Relaxed structures from a DFT study of SiH2(NHtBu)2 adsorbed on bare Ge(100), with buckled dimers (p(2×2))

They can include metastable forms and reference structures, such as a clean host or a free molecule. Learned potentials proposed many of the starting structures, and made any amorphous part.

A slab (C8Ge112H54N2Si), relaxed in r2SCAN+rVV10 with the first 64 atoms held:
177
Lattice="15.9997 0 0 0 15.9997 0 0 0 34" pbc="T T F"
H 0.804 2.013 5
H 3.196 1.987 5
H 4.804 1.987 5
H 7.196 2.013 5
H 8.804 2.013 5
H 11.196 1.987 5
H 12.804 1.987 5
H 15.196 2.013 5
H 0.8 6.009 5.007
H 3.2 5.991 5.007
H 4.8 5.991 5.007
H 7.199 6.009 5.007
H 8.8 6.009 5.007
H 11.199 5.991 5.007
H 12.8 5.991 5.007
H 15.199 6.009 5.007
H 0.804 10.013 5
H 3.196 9.987 5
H 4.804 9.987 5
H 7.196 10.013 5
H 8.804 10.013 5
H 11.196 9.987 5
H 12.804 9.987 5
H 15.196 10.013 5
H 0.8 14.009 5.007
H 3.2 13.991 5.007
H 4.8 13.991 5.007
H 7.199 14.009 5.007
H 8.8 14.009 5.007
H 11.199 13.991 5.007
H 12.8 13.991 5.007
H 15.199 14.009 5.007
Ge 2 2 5.938
Ge 6 2 5.938
Ge 10 2 5.938
Ge 14 2 5.938
Ge 2 6 5.938
Ge 6 6 5.938
Ge 10 6 5.938
Ge 14 6 5.938
Ge 2 10 5.938
Ge 6 10 5.938
Ge 10 10 5.938
Ge 14 10 5.938
Ge 2 14 5.938
Ge 6 14 5.938
Ge 10 14 5.938
Ge 14 14 5.938
Ge 2 0 7.353
Ge 6 0 7.353
Ge 10 0 7.353
Ge 14 0 7.353
Ge 2 4 7.353
Ge 6 4 7.353
Ge 10 4 7.353
Ge 14 4 7.353
Ge 2 8 7.353
Ge 6 8 7.353
Ge 10 8 7.353
Ge 14 8 7.353
Ge 2 12 7.353
Ge 6 12 7.353
Ge 10 12 7.353
Ge 14 12 7.353
Ge 15.989 3.925 8.748
Ge 0.001 0.013 8.763
Ge 7.999 0.019 8.763
Ge 4.002 0.071 8.767
Ge 12.002 0.064 8.756
Ge 4.013 3.975 8.755
Ge 7.994 3.954 8.773
Ge 12.005 4.006 8.77
Ge 4.002 8.039 8.767
Ge 7.997 8.014 8.762
Ge 15.995 8.006 8.756
Ge 12.004 8.066 8.764
Ge 7.998 11.936 8.766
Ge 15.992 11.943 8.751
Ge 4.005 11.989 8.76
Ge 12.003 11.982 8.771
Ge 4.016 5.999 10.088
Ge 7.98 5.992 10.109
Ge 15.971 5.952 10.055
Ge 12.037 6.05 10.107
Ge -0.001 13.966 10.081
Ge 4.001 14.034 10.082
Ge 8.002 13.972 10.083
Ge 12.002 14.035 10.081
Ge 12.01 2.031 10.249
Ge 4.007 10.023 10.249
Ge 15.968 9.981 10.239
Ge 0.005 1.968 10.263
Ge 4.001 2.035 10.282
Ge 7.998 1.978 10.27
Ge 8.002 9.964 10.275
Ge 12.013 10.023 10.285
Ge 1.981 5.893 11.373
Ge 10.008 6.012 11.447
Ge 5.991 5.999 11.531
Ge 14.027 6.055 11.523
Ge 2.001 13.997 11.471
Ge 6.001 14.01 11.472
Ge 10.002 14.002 11.472
Ge 14.001 14.006 11.474
Ge 1.981 10.03 11.649
Ge 1.994 2.022 11.739
Ge 6.01 2.018 11.749
Ge 10.014 1.995 11.703
Ge 14.001 2.017 11.713
Ge 5.993 10.015 11.739
Ge 10.004 10 11.735
Ge 14.01 9.977 11.767
Ge 1.957 7.855 12.763
Ge 9.942 4.091 13.008
Ge 1.88 4.112 13.069
Ge 6.168 4.107 13.101
Ge 14.179 4.092 13.053
Ge 5.955 7.944 13.138
Ge 10.162 7.907 13.062
Ge 1.869 12.075 13.062
Ge 6.134 12.101 13.071
Ge 9.877 12.09 13.069
Ge 14.133 12.088 13.065
Ge 2.132 15.922 13.052
Ge 5.873 15.922 13.071
Ge 10.134 15.921 13.062
Ge 13.869 15.931 13.056
Ge 13.966 7.906 13.162
Ge 12.061 4.987 13.814
Ge 0.001 15.038 13.843
Ge 8.076 6.958 13.908
Ge 3.996 12.983 13.851
Ge 12.008 12.992 13.855
Ge 8.005 15.023 13.854
Ge 4.017 4.751 14.145
Ge 0.12 7.147 14.225
Ge 3.818 7.206 14.177
Ge 8.116 4.557 14.644
Ge 0.014 4.597 14.71
Ge 12.016 7.351 14.676
Ge 8.008 12.632 14.681
Ge 0.002 12.652 14.666
Ge 3.993 15.374 14.671
Ge 12.005 15.384 14.673
H 1.434 8.857 15.482
H 5.869 3.114 15.867
N 1.061 7.996 15.884
H 15.289 10.009 15.923
N 3.673 4.798 16.119
H 14.305 8.538 16.077
H 2.907 4.135 16.243
H 1.478 5.658 16.19
H 6.167 5.726 16.2
Si 2.562 6.674 16.187
C 15.007 9.193 16.595
H 4.558 2.31 16.744
C 5.328 3.083 16.813
C 4.702 4.437 17.144
C 0.235 8.426 17.076
C 5.743 5.546 17.191
H 15.267 6.488 17.226
H 14.484 9.63 17.448
H 1.37 10.252 17.369
H 5.305 6.479 17.549
H 2.996 7.097 17.538
H 6.036 2.79 17.591
H 6.565 5.271 17.853
C 15.793 7.2 17.867
C 1.093 9.357 17.934
H 0.635 6.686 18.332
H 2.002 8.866 18.28
H 3.23 3.542 18.47
C 3.988 4.33 18.494
H 15.108 7.512 18.657
H 3.504 5.269 18.764
H 0.525 9.68 18.808
H 4.707 4.08 19.276
